Relaxed structures: Fm-3m ScAs(100) on C2/c SrGa4O7(110)

6 cells of ScAs(100) on 2 of SrGa4O7(110), with [03-1] along [1-12]; the film is strained by +2.8% and −1.7% in the plane and +0.0% along its normal. The learned potential PET-MAD placed the film on the substrate, for up to three pairs of terminations. DFT then relaxed up to 6 Å on each side of the interface, with the rest of the substrate held and the rest of the film rigid, and the same atoms of each slab alone.

The interface (30 As, 48 Ga, 84 O, 30 Sc and 12 Sr atoms), relaxed in r2SCAN+rVV10:
204
Lattice="3.883 7.9492 0 -7.5277 7.9492 0 0 0 48" pbc="T T F"
O -2.511 6.52 6.773
O -4.333 14.469 6.773
Ga -1.036 5.745 7.33
O -4.999 10.169 7.331
O 0.706 10.169 7.331
Ga -2.858 13.694 7.33
O -5.452 6.934 7.561
O 0.254 6.934 7.561
Sr -6.963 9.009 7.617
Sr -1.258 9.009 7.617
O -0.949 4.141 8.124
Ga -3.759 6.577 8.137
Ga 1.947 6.577 8.137
O -2.772 12.09 8.124
Ga -2.69 3.324 8.586
Ga -4.512 11.273 8.586
O -3.82 4.855 8.928
O 1.885 4.855 8.928
O -2.966 7.88 9.133
O 2.74 7.881 9.133
Ga 0.276 4.125 9.586
Ga -1.546 12.074 9.586
O 0.599 2.354 9.768
O -1.223 10.303 9.768
O -2.234 2.747 10.282
O -4.056 10.697 10.282
Ga -3.645 8.927 10.433
Ga 2.06 8.927 10.433
O -0.406 5.146 10.89
O -2.228 13.095 10.89
O -5.3 8.169 10.956
O 0.405 8.169 10.956
Ga -6.495 9.543 11.366
Ga -0.789 9.543 11.366
Ga -5.402 6.524 11.826
Ga 0.303 6.524 11.826
O -0.633 0.902 11.895
O -2.455 8.851 11.895
Sr -2.218 4.218 12.345
Sr -4.041 12.167 12.345
O -3.742 6.194 12.524
O 1.963 6.194 12.524
O -5.849 10.521 12.728
O -0.144 10.521 12.728
O -0.89 6.7 13.236
Ga -2.55 7.468 13.153
Ga 3.155 7.468 13.153
O -2.712 14.649 13.236
O -0.694 3.738 14.271
O -2.517 11.688 14.271
Ga 0.966 2.971 14.353
Ga -0.857 10.92 14.353
O -3.262 7.866 14.778
O 2.443 7.866 14.778
O -3.547 4.244 14.982
O -5.369 12.193 14.982
Sr -5.071 6.221 15.162
Sr 0.634 6.221 15.162
O -6.657 9.537 15.612
O -0.951 9.537 15.612
Ga -1.887 3.914 15.68
Ga -3.709 11.864 15.68
Ga -0.794 0.877 16.157
Ga -2.617 8.827 16.157
O -1.982 2.271 16.573
O -1.174 5.318 16.59
O -3.804 10.22 16.573
O -2.997 13.268 16.59
Ga -5.469 9.472 17.065
Ga 0.236 9.472 17.065
O -5.071 7.697 17.238
O 0.634 7.697 17.238
O -2.218 8.081 17.777
O 3.487 8.081 17.777
Ga -1.82 6.306 17.95
Ga -3.642 14.255 17.95
O -3.485 5.557 18.442
O 2.22 5.557 18.442
O -6.115 10.46 18.425
O -0.41 10.46 18.425
Ga -4.673 6.951 18.858
Ga 1.033 6.951 18.858
Ga -3.58 3.914 19.335
Ga -5.402 11.864 19.335
O -0.633 6.241 19.403
O -2.455 14.19 19.403
Sr -0.396 1.608 19.853
Sr -2.218 9.557 19.853
O -1.92 3.584 20.033
O -3.742 11.534 20.033
O -4.027 7.912 20.237
O 1.678 7.912 20.237
O 0.933 4.09 20.744
Ga -0.727 4.858 20.662
O -0.89 12.04 20.744
Ga -2.55 12.807 20.662
O -6.4 9.078 21.779
O -0.694 9.078 21.779
Ga -4.74 8.31 21.862
Ga 0.966 8.31 21.862
O -1.44 5.257 22.287
O -3.262 13.206 22.287
O -3.547 9.584 22.491
O 2.158 9.584 22.491
Sr -3.249 3.611 22.67
Sr -5.071 11.56 22.67
O -4.815 6.837 22.996
Ga -0.063 1.341 23.181
O 0.863 7.03 23.244
Ga -1.892 9.221 23.168
Ga -2.618 14.209 23.613
Ga -0.78 6.194 23.68
O -1.998 7.573 24.044
O -1.207 10.677 23.983
O 0.559 2.772 24.104
O -3.755 15.618 24.111
Ga -3.663 6.792 24.476
O -3.19 5.058 24.749
Ga 2.095 6.972 24.667
O 2.479 5.2 24.791
O -2.189 13.441 25.202
O -0.425 5.461 25.321
Ga -1.878 11.652 25.32
Ga -0.045 3.686 25.531
O -4.477 7.923 25.617
O -3.565 10.943 25.765
O 1.689 7.823 26.208
O -1.636 2.99 26.293
Ga -2.935 4.375 26.436
Ga -4.602 12.387 26.385
Ga -3.614 9.231 26.511
O -0.695 11.504 26.724
O 1.267 3.647 26.863
O -1.904 8.908 26.965
Sr -6.248 7.097 27.108
Ga 2.108 9.298 27.238
Sr -0.55 6.976 27.29
O -2.781 5.488 27.843
O -3.803 13.126 27.831
O -0.065 1.153 28.014
O -4.632 9.288 28.045
Ga -1.06 10.197 27.965
O 0.535 9.221 28.227
Ga -6.181 10.35 28.218
Sc -3.428 5.23 29.717
Sc -3.67 13.037 29.802
Sc -3.79 9.023 30.042
As -1.727 11.074 30.058
As -5.597 6.996 30.163
As 1.966 6.996 30.205
Sc -0.065 0.97 30.312
As -1.721 3.156 30.257
As -1.698 7.197 30.273
Sc 0.279 9.088 30.33
As -5.611 11.109 30.356
Sc 0.066 5.131 30.552
As -3.707 5.055 32.916
Sc -5.583 6.979 32.925
As -3.679 9.041 32.901
As -3.626 12.96 32.906
As 0.058 1.053 32.993
Sc -1.851 3.083 32.99
Sc 2.049 7.026 32.997
Sc -1.828 7.074 32.993
As 0.145 9.05 33.022
Sc -1.734 11.034 32.978
As 0.098 5.071 33.086
Sc -5.534 10.989 33.055
Sc 0.057 1.076 35.712
As -1.824 3.064 35.712
Sc -3.706 5.051 35.712
Sc 0.097 5.051 35.712
As -5.588 7.038 35.712
As -1.785 7.038 35.712
As 2.019 7.038 35.712
Sc -3.667 9.025 35.712
Sc 0.137 9.025 35.712
As -5.549 11.013 35.712
As -1.745 11.013 35.712
Sc -3.627 13 35.712
As 0.056 1.077 38.422
Sc -1.824 3.065 38.445
As -3.708 5.052 38.422
As 0.096 5.052 38.422
Sc -5.588 7.04 38.445
Sc -1.784 7.04 38.445
Sc 2.019 7.04 38.445
As -3.668 9.026 38.422
As 0.136 9.026 38.422
Sc -5.548 11.014 38.445
Sc -1.744 11.014 38.445
As -3.628 13.001 38.422
Sc 0.055 1.081 41.056
Sc -3.709 5.056 41.056
Sc 0.095 5.056 41.056
Sc -3.669 9.03 41.056
Sc 0.135 9.03 41.056
Sc -3.629 13.005 41.056
As -1.823 3.066 41.236
As -5.586 7.04 41.236
As -1.783 7.04 41.236
As 2.021 7.04 41.236
As -5.547 11.015 41.236
As -1.743 11.015 41.236

The strained slab of Fm-3m ScAs(100) alone (30 As and 30 Sc atoms), relaxed in r2SCAN+rVV10:
60
Lattice="3.883 7.9492 0 -7.5277 7.9492 0 0 0 25.6" pbc="T T F"
As -1.822 3.061 7.276
As -5.588 7.036 7.275
As -1.783 7.035 7.276
As 2.019 7.036 7.276
As -5.548 11.01 7.276
As -1.745 11.009 7.276
Sc 0.054 1.078 7.456
Sc -3.708 5.052 7.456
Sc 0.095 5.052 7.456
Sc -3.671 9.025 7.456
Sc 0.133 9.025 7.457
Sc -3.63 13.001 7.456
As 0.056 1.073 10.09
Sc -1.826 3.06 10.065
As -3.708 5.047 10.09
As 0.096 5.047 10.09
Sc -5.59 7.034 10.064
Sc -1.786 7.033 10.065
Sc 2.018 7.034 10.064
As -3.669 9.022 10.09
As 0.135 9.022 10.09
Sc -5.55 11.008 10.064
Sc -1.747 11.008 10.063
As -3.628 12.997 10.09
Sc 0.057 1.072 12.8
As -1.825 3.059 12.8
Sc -3.707 5.047 12.8
Sc 0.097 5.047 12.8
As -5.588 7.034 12.8
As -1.785 7.034 12.8
As 2.019 7.034 12.8
Sc -3.667 9.021 12.8
Sc 0.137 9.021 12.8
As -5.549 11.009 12.8
As -1.745 11.009 12.8
Sc -3.627 12.996 12.8
As 0.056 1.073 15.511
Sc -1.824 3.061 15.534
As -3.708 5.047 15.511
As 0.096 5.047 15.511
Sc -5.588 7.036 15.534
Sc -1.784 7.036 15.534
Sc 2.019 7.036 15.534
As -3.668 9.022 15.511
As 0.136 9.022 15.511
Sc -5.548 11.01 15.534
Sc -1.745 11.01 15.534
As -3.628 12.997 15.511
Sc 0.055 1.077 18.145
Sc -3.709 5.052 18.145
Sc 0.095 5.052 18.145
Sc -3.669 9.026 18.145
Sc 0.135 9.026 18.145
Sc -3.629 13.001 18.145
As -1.823 3.061 18.325
As -5.587 7.036 18.325
As -1.783 7.036 18.325
As 2.021 7.036 18.325
As -5.547 11.011 18.325
As -1.743 11.011 18.325
